Relaxed surfaces of KBi2Ti2Ta4 (I4/mmm)

Miller indices refer to the conventional cell with roughly a = 3.5 Å, c = 33.1 Å. A slab's termination, or an adsorbate's site, needn't be the most stable one. Unless it was free, the lattice is the bulk crystal's, which may come from another functional.

A (001) slab (4 Bi, 2 K, 8 Ta and 4 Ti atoms), relaxed in r2SCAN:
18
Lattice="4.8858 0 0 0 4.8858 0 0 0 31.9102" pbc="T T F"
K 0 0 7.857
Bi 2.443 0 10.453
Bi 0 2.443 10.453
Ti 0 0 12.17
Ti 2.443 2.443 12.175
Ta 2.443 0 13.622
Ta 0 2.443 13.623
Ta 0 0 15.158
Ta 2.443 2.443 15.16
Ta 2.443 0 16.75
Ta 0 2.443 16.752
Ta 0 0 18.287
Ta 2.443 2.443 18.288
Ti 2.443 0 19.735
Ti 0 2.443 19.74
Bi 0 0 21.457
Bi 2.443 2.443 21.457
K 0 2.443 24.053

A (001) slab (2 Bi, 1 K, 4 Ta and 2 Ti atoms), relaxed in r2SCAN with the first 4 atoms held:
9
Lattice="3.4548 0 0 0 3.4548 0 0 0 29.2248" pbc="T T F"
Ta 1.727 1.727 12.473
Ta 0 0 14.066
Ta 1.727 1.727 15.609
Ti 0 0 17.052
Bi 0 0 7.748
Ti 1.727 1.727 9.468
Ta 0 0 10.932
Bi 1.727 1.727 18.729
K 0 0 21.345
